Relaxed structures from a DFT study of one added water molecule (whole or as two hydroxyls) in amorphous In-Ga-Zn oxide (In:Ga:Zn = 2:1:1)

They can include metastable forms and reference structures, such as a clean host or a free molecule. Learned potentials proposed many of the starting structures, and made any amorphous part.

A periodic cell (Ga18H2In36O100Zn18), relaxed in r2SCAN:
174
Lattice="13.0108 0 0 0 13.0108 0 0 0 13.0108" pbc="T T T"
In 12.325 0.54 0.221
O 5.879 10.314 0.19
O 7.323 3.432 0.294
Zn 8 5.282 0.274
Zn 5.152 6.265 0.251
O 8.933 7.017 0.262
O 11.655 6.859 0.383
Zn 10.533 10.961 0.589
O 12.89 4.065 0.728
Zn 4.407 3.186 0.782
In 1.331 10.702 0.797
O 5.444 1.358 0.956
Ga 7.273 1.695 0.999
Ga 0.167 5.857 1.035
O 6.427 7.459 1.12
O 3.279 9.801 1.247
Zn 2.447 7.938 1.325
Zn 11.072 3.476 1.359
O 9.648 4.811 1.396
O 4.342 5.008 1.47
O 0.611 8.685 1.528
Zn 1.085 2.707 1.613
O 12.376 11.109 1.787
O 2.99 2.429 1.904
In 3.422 0.383 1.968
O 0.216 0.963 1.992
H 2.599 5.502 1.996
O 1.857 6.14 2.115
In 10.284 6.791 2.06
Zn 5.948 10.664 2.086
O 9.637 11.56 2.214
O 8.388 1.808 2.451
O 1.947 11.829 2.529
O 10.427 8.782 2.687
H 10.344 12.074 2.719
O 12.278 5.996 2.825
Zn 12.297 9.388 2.8
In 8.584 3.879 2.919
O 4.796 12.049 2.924
O 7.567 9.829 2.988
Ga 12.997 12.435 2.995
In 7.016 7.714 3.071
O 6.508 3.903 3.201
Ga 4.998 4.924 3.192
O 10.699 3.135 3.296
Zn 9.954 1.218 3.385
O 5.17 9.309 3.415
Ga 9.353 10.127 3.365
In 3.286 10.367 3.376
O 0.994 3.443 3.472
O 8.594 6.33 3.477
O 11.247 12.906 3.64
O 2.677 8.2 3.808
O 5.424 6.594 3.886
In 0.914 6.947 3.939
O 3.018 0.958 4.23
Ga 2.538 2.797 4.208
In 12.252 4.249 4.218
O 3.863 4.125 4.392
O 12.9 8.646 4.525
Ga 4.188 7.713 4.719
O 0.275 11.753 4.697
Ga 6.363 9.859 4.791
Zn 6.62 3.122 4.94
In 4.796 12.924 4.993
O 8.571 3.909 5.094
O 9.822 10.643 5.103
Ga 8.822 5.832 5.273
O 7.621 8.586 5.294
O 3.382 11.269 5.344
Zn 1.881 12.637 5.257
O 9.533 0.871 5.389
O 6.361 1.285 5.38
O 6.441 11.541 5.437
O 10.624 5.807 5.52
O 0.338 5.639 5.563
In 11.398 12.098 5.619
O 5.051 8.959 5.892
O 12.026 3.117 6.019
In 7.854 12.924 6.042
In 10.043 2.745 6.09
O 2.243 3.014 6.13
Ga 0.4 9.131 6.194
O 3.995 6.59 6.269
O 5.846 3.77 6.608
In 3.807 4.482 6.576
O 7.672 6.178 6.611
Ga 11.883 6.322 6.71
In 8.875 9.514 6.705
O 2.138 8.974 6.801
O 1.24 0.08 6.999
O 12.396 10.456 7.018
O 4.228 0.451 7.051
In 5.988 7.429 7.108
In 0.602 3.981 7.174
In 3.861 10.226 7.178
O 12.831 7.737 7.365
O 8.69 11.504 7.509
O 11.327 0.09 7.554
In 5.534 1.929 7.631
In 2.53 1.443 7.816
O 10.099 8.252 7.795
O 9.078 3.028 7.916
O 7.205 0.691 7.986
In 7.263 4.658 8.032
O 2.252 5.286 7.986
In 2.772 7.33 7.987
O 11.979 5.137 8.196
O 7.348 8.682 8.211
In 0.681 11.609 8.27
O 3.841 3.039 8.422
O 4.55 8.51 8.477
O 5.727 5.941 8.608
O 5.408 11.01 8.623
Ga 10.064 12.251 8.56
O 0.964 2.554 8.687
Zn 12.41 1.35 8.842
In 11.812 8.963 8.781
Zn 8.722 7.371 8.903
O 2.684 10.953 8.854
Zn 7.13 12.007 8.937
Ga 8.197 1.858 9.136
O 6.59 2.951 9.247
O 8.751 5.501 9.299
In 10.242 4.06 9.459
Ga 6.095 9.376 9.455
O 10.745 10.816 9.503
O 0.319 10.09 9.728
O 9.128 0.306 9.752
In 2.77 4.141 9.801
Zn 12.75 5.899 9.911
Ga 4.194 11.789 9.872
O 0.158 12.867 9.87
O 3.316 0.46 10.001
O 2.132 7.829 9.952
O 11.343 2.367 10.096
Ga 2.094 9.681 10.307
O 7.556 10.651 10.263
Zn 5.5 6.545 10.395
O 11.949 7.589 10.461
O 8.65 2.826 10.734
O 0.981 4.651 10.671
O 3.763 5.65 10.845
O 8.949 8.028 10.775
O 5.733 12.611 10.821
In 9.518 10.008 10.939
O 5.955 8.38 11.028
Zn 12.223 11.367 11.027
O 11.184 4.967 11.096
O 3.771 10.366 11.072
In 1.705 0.308 11.31
In 6.634 3.6 11.298
Ga 2.573 6.859 11.5
In 9.706 1.223 11.643
In 12.571 3.381 11.62
In 10.319 6.732 11.691
O 4.629 3.011 11.768
In 4.678 0.963 11.937
O 6.525 5.626 11.886
O 1.551 9.445 12.08
In 7.125 11.677 12.132
O 11.313 9.828 12.166
O 10.794 12.494 12.214
O 0.788 1.86 12.29
In 12.822 8.374 12.388
O 0.522 12 12.406
O 1.139 6.663 12.605
In 7.452 8.399 12.563
Ga 4.267 9.53 12.649
O 7.912 0.529 12.684
O 3.78 7.673 12.76
O 8.581 10.251 12.798
O 11.021 2.211 12.945
O 3.159 12.97 12.9

A periodic cell (Ga18H2In36O100Zn18), relaxed in HSE06:
174
Lattice="13.0108 0 0 0 13.0108 0 0 0 13.0108" pbc="T T T"
In 12.32 0.554 0.196
O 8.944 6.984 0.239
O 5.858 10.344 0.21
O 7.351 3.396 0.28
Zn 8.014 5.248 0.263
Zn 5.159 6.269 0.265
O 11.659 6.86 0.38
Zn 10.535 10.964 0.594
O 12.885 4.066 0.714
Zn 4.415 3.161 0.806
In 1.321 10.709 0.808
O 5.453 1.331 0.978
Ga 7.276 1.671 1.002
Ga 0.162 5.853 1.036
O 6.441 7.478 1.102
Zn 2.399 7.928 1.239
Zn 11.058 3.472 1.337
O 3.258 9.777 1.253
O 9.637 4.81 1.428
O 4.357 4.995 1.475
O 0.59 8.696 1.516
Zn 1.075 2.689 1.61
O 12.374 11.108 1.792
O 2.988 2.409 1.946
In 3.427 0.363 1.991
O 0.17 0.957 1.981
H 2.595 5.522 2.017
O 1.852 6.153 2.124
In 10.275 6.787 2.056
Zn 5.957 10.668 2.106
O 9.64 11.529 2.235
O 8.395 1.798 2.445
O 1.952 11.817 2.532
O 10.426 8.764 2.692
H 10.329 12.051 2.741
O 12.279 5.997 2.816
Zn 12.29 9.385 2.806
In 8.59 3.85 2.926
O 4.787 12.041 2.946
O 7.572 9.816 3.01
Ga 12.966 12.438 2.993
In 6.998 7.728 3.054
O 6.525 3.918 3.214
Ga 5.014 4.931 3.191
O 10.711 3.126 3.279
Zn 9.952 1.214 3.415
O 5.176 9.316 3.435
Ga 9.358 10.101 3.392
In 3.288 10.352 3.38
O 0.995 3.437 3.461
O 8.579 6.376 3.467
O 11.227 12.882 3.675
O 5.415 6.612 3.863
In 0.914 6.961 3.931
O 2.673 8.211 3.862
O 3.027 0.952 4.245
Ga 2.56 2.793 4.155
In 12.26 4.244 4.185
O 3.878 4.122 4.38
O 12.921 8.654 4.532
Ga 4.195 7.716 4.733
O 0.279 11.759 4.681
Ga 6.367 9.864 4.812
Zn 6.62 3.122 4.951
In 4.798 12.92 5.005
O 8.582 3.93 5.079
O 9.864 10.612 5.119
Ga 8.805 5.858 5.252
O 7.635 8.62 5.328
Zn 1.891 12.607 5.251
O 9.485 0.92 5.397
O 6.348 1.284 5.379
O 3.399 11.253 5.358
O 6.454 11.555 5.431
O 0.32 5.649 5.533
O 10.598 5.864 5.511
In 11.43 12.057 5.632
O 5.059 8.955 5.907
O 12 3.159 5.994
In 10.031 2.768 6.088
O 2.235 3.047 6.09
In 7.836 12.952 6.058
Ga 0.416 9.118 6.206
O 4.022 6.583 6.276
In 3.807 4.487 6.546
O 5.833 3.764 6.62
O 7.637 6.165 6.58
Ga 11.873 6.329 6.686
In 8.879 9.537 6.721
O 2.146 8.953 6.829
O 1.255 0.064 6.998
O 4.22 0.492 7.045
O 12.447 10.464 7.029
In 0.585 4.007 7.13
In 6.003 7.437 7.115
In 3.86 10.209 7.193
O 12.797 7.745 7.356
O 11.325 0.072 7.533
O 8.685 11.525 7.506
In 2.508 1.499 7.704
In 5.52 1.945 7.659
O 10.095 8.313 7.833
O 9.079 3.029 7.913
O 2.244 5.304 7.946
O 7.183 0.702 8.002
In 7.253 4.672 8.027
In 2.808 7.326 7.996
O 11.979 5.145 8.166
O 7.35 8.682 8.219
In 0.714 11.614 8.289
O 3.815 3.049 8.408
O 4.557 8.509 8.48
O 0.963 2.578 8.623
O 5.748 5.962 8.612
O 5.403 11.001 8.643
Ga 10.066 12.255 8.556
Zn 12.426 1.353 8.838
In 11.826 8.979 8.786
Zn 8.733 7.382 8.91
O 2.693 10.937 8.867
Zn 7.123 12.006 8.942
Ga 8.198 1.866 9.128
O 6.594 2.971 9.247
O 8.763 5.501 9.253
In 10.227 4.058 9.457
Ga 6.107 9.37 9.46
O 10.746 10.829 9.512
O 9.143 0.325 9.739
In 2.715 4.159 9.741
O 0.325 10.095 9.733
Zn 12.723 5.898 9.879
O 2.142 7.826 9.95
Ga 4.196 11.772 9.901
O 0.175 12.875 9.869
O 3.335 0.43 10.072
O 11.361 2.401 10.066
Ga 2.095 9.671 10.32
O 7.573 10.654 10.265
Zn 5.5 6.525 10.407
O 11.964 7.599 10.466
O 8.645 2.812 10.732
O 0.961 4.657 10.658
O 3.738 5.626 10.805
O 8.979 8.029 10.781
In 9.524 10.007 10.935
O 5.737 12.588 10.854
O 5.991 8.367 11.023
Zn 12.228 11.37 11.031
O 11.168 4.976 11.08
O 3.767 10.347 11.089
In 1.708 0.309 11.327
In 6.626 3.573 11.309
Ga 2.576 6.843 11.484
In 12.558 3.387 11.605
In 9.677 1.209 11.651
In 10.343 6.742 11.69
O 4.666 2.964 11.808
O 6.515 5.592 11.893
In 4.674 0.928 11.964
O 1.533 9.454 12.089
In 7.125 11.65 12.137
O 11.309 9.829 12.164
O 10.791 12.504 12.223
O 0.771 1.864 12.27
In 12.817 8.382 12.392
O 0.522 12.01 12.415
In 7.48 8.369 12.544
O 1.165 6.683 12.632
O 7.918 0.494 12.698
O 3.792 7.668 12.729
Ga 4.267 9.533 12.671
O 8.571 10.223 12.784
O 11.012 2.216 12.911
O 3.142 12.989 12.939

A periodic cell (Ga18H2In36O100Zn18), relaxed in r2SCAN:
174
Lattice="13.0108 0 0 0 13.0108 0 0 0 13.0108" pbc="T T T"
In 12.242 0.598 0.175
O 7.327 3.36 0.178
Zn 5.2 6.328 0.224
O 5.841 10.363 0.16
Zn 8.006 5.195 0.272
O 8.926 6.949 0.293
O 11.675 6.863 0.427
Zn 4.314 3.22 0.64
Zn 10.463 11.109 0.613
In 1.358 10.723 0.73
O 12.846 4.089 0.753
O 5.368 1.327 0.857
Ga 7.184 1.655 0.885
Ga 0.206 5.869 1.109
O 6.428 7.556 1.133
O 3.244 9.776 1.243
O 4.5 4.972 1.339
Zn 2.396 7.857 1.31
Zn 11.081 3.429 1.45
O 9.589 4.738 1.451
O 0.58 8.829 1.461
Zn 1.063 2.732 1.587
O 2.948 2.395 1.761
O 12.324 11.214 1.801
In 3.514 0.403 1.896
O 12.9 1.1 2.039
In 10.255 6.766 2.049
Zn 5.974 10.654 2.054
O 1.694 6.262 2.182
O 9.709 11.862 2.3
O 8.226 1.664 2.387
O 1.928 11.887 2.498
O 10.369 8.886 2.634
Zn 12.237 9.436 2.686
Ga 0.143 12.498 2.826
In 8.597 3.658 2.903
O 12.096 5.964 2.919
O 4.78 12.036 2.906
O 7.587 9.92 3.011
O 6.529 3.945 3.143
Ga 4.973 4.926 3.093
In 7.021 7.749 3.099
Zn 9.507 0.52 3.151
Ga 9.37 10.337 3.27
O 10.669 3.023 3.369
O 5.194 9.325 3.376
In 3.292 10.346 3.352
O 1.003 3.41 3.456
O 8.692 6.492 3.571
O 5.376 6.605 3.814
In 0.846 6.967 3.909
O 2.621 8.299 3.903
O 3.013 0.973 4.18
Ga 2.541 2.81 4.212
In 12.257 4.184 4.209
O 3.928 4.064 4.35
O 12.827 8.723 4.51
H 9.91 7.87 4.55
O 12.962 12.357 4.605
Ga 4.144 7.686 4.693
Zn 6.506 3.093 4.847
Ga 6.326 9.885 4.788
O 8.476 3.761 5.037
H 11.276 8.414 5.012
In 4.769 12.915 4.974
O 9.7 0.668 5.145
O 9.762 10.801 5.056
Ga 8.807 5.652 5.24
Zn 1.801 12.73 5.223
O 6.409 1.232 5.286
O 7.534 8.6 5.323
O 3.253 11.288 5.306
O 10.41 8.058 5.365
O 6.392 11.546 5.468
O 0.282 5.646 5.552
O 10.539 5.296 5.727
In 11.311 12.093 5.783
In 10.121 2.704 5.869
O 4.98 8.969 5.851
O 12.139 2.959 5.991
In 7.905 12.872 5.982
O 2.268 3.007 6.121
O 4.006 6.563 6.244
Ga 0.391 9.072 6.224
O 7.623 6.126 6.501
O 5.832 3.726 6.56
In 3.823 4.46 6.558
In 8.943 9.447 6.642
Ga 11.811 6.215 6.676
O 2.089 8.908 6.87
O 12.44 10.516 6.918
O 1.244 0.07 7.003
O 4.231 0.439 7.014
In 6.002 7.437 7.038
In 3.814 10.205 7.139
In 0.612 3.943 7.165
O 12.634 7.732 7.3
O 8.742 11.482 7.474
O 11.272 0.129 7.622
In 5.554 1.898 7.588
In 2.548 1.419 7.836
O 9.179 2.944 7.785
O 7.243 0.665 7.894
In 7.257 4.65 7.953
O 2.266 5.246 7.975
In 2.838 7.267 8.013
O 9.991 8.441 8.092
O 12.023 5.105 8.214
O 7.313 8.642 8.195
In 0.688 11.605 8.274
O 3.866 3.006 8.415
O 4.539 8.499 8.45
O 5.731 5.939 8.56
O 5.401 10.988 8.579
Ga 10.03 12.243 8.622
O 0.993 2.538 8.705
In 11.812 8.933 8.849
O 2.684 10.939 8.824
Zn 12.412 1.363 8.857
Zn 7.124 11.984 8.873
Ga 8.243 1.865 9.031
Zn 8.64 7.376 8.992
O 6.62 2.933 9.158
O 8.761 5.483 9.185
In 10.271 4.053 9.355
Ga 6.078 9.355 9.426
O 10.788 10.866 9.566
O 0.328 10.07 9.68
O 9.063 0.308 9.756
In 2.785 4.099 9.807
Ga 4.188 11.76 9.835
Zn 12.772 5.889 9.928
O 2.116 7.796 9.937
O 0.158 12.858 9.87
O 3.278 0.432 9.969
O 11.346 2.371 10.103
O 7.577 10.638 10.22
Ga 2.108 9.647 10.265
Zn 5.517 6.539 10.359
O 11.965 7.575 10.508
O 8.659 2.87 10.631
O 1.004 4.642 10.696
O 5.717 12.604 10.742
O 3.774 5.655 10.791
O 8.943 8.005 10.862
In 9.531 9.991 10.944
O 11.164 4.968 11.044
O 5.98 8.368 11.007
O 3.788 10.329 11.03
Zn 12.206 11.378 11.043
In 6.631 3.613 11.204
In 1.67 0.327 11.308
Ga 2.573 6.829 11.492
In 9.66 1.286 11.604
O 4.599 3 11.641
In 12.537 3.42 11.645
In 10.342 6.703 11.738
In 4.633 0.95 11.836
O 6.567 5.626 11.85
O 1.532 9.491 12.021
In 7.104 11.661 12.061
O 11.305 9.875 12.207
O 10.734 12.544 12.186
O 0.757 1.878 12.308
In 12.817 8.396 12.404
O 0.471 12.052 12.433
O 7.873 0.513 12.601
O 1.145 6.694 12.606
In 7.483 8.383 12.558
Ga 4.253 9.525 12.64
O 3.784 7.679 12.73
O 8.576 10.279 12.806
O 3.145 12.917 12.845
O 10.957 2.278 12.927

A periodic cell (Ga18H2In36O100Zn18), relaxed in HSE06:
174
Lattice="13.0108 0 0 0 13.0108 0 0 0 13.0108" pbc="T T T"
In 12.25 0.623 0.15
O 7.358 3.325 0.181
Zn 5.203 6.333 0.243
O 5.812 10.399 0.18
Zn 8.01 5.174 0.28
O 8.945 6.923 0.273
O 11.678 6.868 0.424
Zn 10.477 11.114 0.616
Zn 4.333 3.2 0.66
O 12.847 4.094 0.736
In 1.345 10.727 0.737
O 5.377 1.291 0.879
Ga 7.186 1.625 0.883
Ga 0.201 5.872 1.101
O 6.46 7.556 1.123
Zn 2.372 7.866 1.289
O 3.223 9.78 1.251
Zn 11.071 3.443 1.427
O 4.534 4.957 1.352
O 0.566 8.84 1.444
O 9.568 4.741 1.488
Zn 1.064 2.74 1.597
O 2.953 2.384 1.782
O 12.326 11.216 1.816
In 3.512 0.397 1.91
O 12.913 1.094 2.009
In 10.251 6.763 2.05
Zn 5.976 10.66 2.073
O 1.676 6.277 2.179
O 9.694 11.823 2.307
O 8.224 1.638 2.386
O 1.924 11.881 2.507
O 10.376 8.872 2.629
Zn 12.239 9.434 2.691
Ga 0.144 12.507 2.819
In 8.606 3.613 2.91
O 12.091 5.962 2.906
O 4.763 12.037 2.925
O 7.589 9.9 3.034
Ga 4.997 4.928 3.104
In 7.016 7.757 3.093
Zn 9.466 0.468 3.169
O 6.558 3.964 3.177
Ga 9.376 10.305 3.286
O 10.681 3.028 3.352
O 5.195 9.335 3.392
In 3.295 10.348 3.361
O 1.002 3.416 3.463
O 8.696 6.542 3.586
O 5.375 6.623 3.796
In 0.843 6.969 3.902
O 2.625 8.303 3.913
O 3.015 0.977 4.194
Ga 2.549 2.814 4.194
In 12.248 4.191 4.19
O 3.933 4.069 4.343
O 12.842 8.715 4.513
H 9.902 7.831 4.582
O 12.948 12.397 4.597
Ga 4.148 7.693 4.696
Ga 6.326 9.889 4.805
Zn 6.518 3.089 4.873
O 8.498 3.75 5.033
H 11.266 8.415 4.999
In 4.768 12.923 4.986
O 9.804 10.782 5.061
O 9.675 0.658 5.156
Ga 8.793 5.647 5.228
Zn 1.798 12.719 5.221
O 6.413 1.223 5.267
O 3.263 11.286 5.318
O 10.417 8.061 5.372
O 7.537 8.628 5.364
O 0.269 5.657 5.532
O 6.395 11.557 5.46
O 10.525 5.325 5.713
In 11.325 12.08 5.788
In 10.121 2.686 5.865
O 4.979 8.969 5.857
O 12.121 2.988 5.968
In 7.879 12.895 6.008
O 2.267 3.035 6.107
O 4.022 6.563 6.24
Ga 0.394 9.063 6.229
In 3.819 4.472 6.533
O 7.573 6.097 6.46
O 5.809 3.715 6.578
In 8.949 9.472 6.648
Ga 11.801 6.226 6.656
O 2.092 8.891 6.872
O 12.48 10.529 6.911
O 1.267 0.059 7.011
O 4.229 0.492 7.007
In 6.013 7.45 7.039
In 0.597 3.959 7.13
In 3.809 10.191 7.146
O 12.611 7.741 7.298
O 8.733 11.499 7.47
O 11.275 0.106 7.615
In 5.534 1.921 7.64
In 2.533 1.456 7.787
O 9.209 2.913 7.781
O 7.218 0.68 7.913
O 2.262 5.269 7.941
In 7.229 4.672 7.955
In 2.86 7.274 8.008
O 9.992 8.491 8.101
O 12.02 5.111 8.186
O 7.315 8.632 8.204
In 0.705 11.607 8.282
O 3.838 3.017 8.433
O 4.543 8.504 8.444
O 5.733 5.966 8.562
O 5.395 10.981 8.595
Ga 10.028 12.241 8.621
O 0.98 2.557 8.653
O 2.686 10.923 8.828
Zn 12.418 1.362 8.861
In 11.816 8.939 8.854
Zn 7.112 11.99 8.889
Ga 8.252 1.872 9.024
Zn 8.662 7.381 8.987
O 8.778 5.477 9.118
O 6.635 2.962 9.159
In 10.27 4.051 9.333
Ga 6.087 9.348 9.427
O 10.78 10.872 9.577
O 9.072 0.317 9.747
O 0.328 10.07 9.672
In 2.732 4.14 9.757
Zn 12.746 5.89 9.9
O 2.139 7.799 9.933
Ga 4.185 11.746 9.852
O 0.172 12.857 9.868
O 3.285 0.408 10.004
O 11.351 2.395 10.083
O 7.586 10.638 10.221
Ga 2.105 9.642 10.268
Zn 5.512 6.519 10.374
O 11.972 7.585 10.508
O 8.655 2.853 10.631
O 0.975 4.643 10.674
O 3.75 5.638 10.787
O 5.715 12.584 10.767
O 8.974 7.997 10.857
In 9.531 9.984 10.942
O 11.146 4.975 11.021
O 6.01 8.354 11.002
O 3.781 10.319 11.042
Zn 12.207 11.38 11.046
In 6.642 3.587 11.224
In 1.675 0.324 11.315
Ga 2.58 6.839 11.492
In 9.642 1.275 11.61
In 12.521 3.426 11.626
O 4.66 2.953 11.683
In 10.365 6.707 11.739
In 4.635 0.918 11.861
O 6.564 5.596 11.857
O 1.516 9.505 12.02
In 7.099 11.632 12.065
O 11.302 9.877 12.202
O 10.739 12.56 12.202
O 0.741 1.882 12.263
In 12.816 8.402 12.402
O 0.472 12.062 12.442
In 7.507 8.346 12.538
O 7.877 0.477 12.608
O 1.153 6.709 12.605
O 3.792 7.687 12.727
Ga 4.243 9.541 12.661
O 8.557 10.241 12.787
O 10.95 2.285 12.902
O 3.131 12.934 12.869
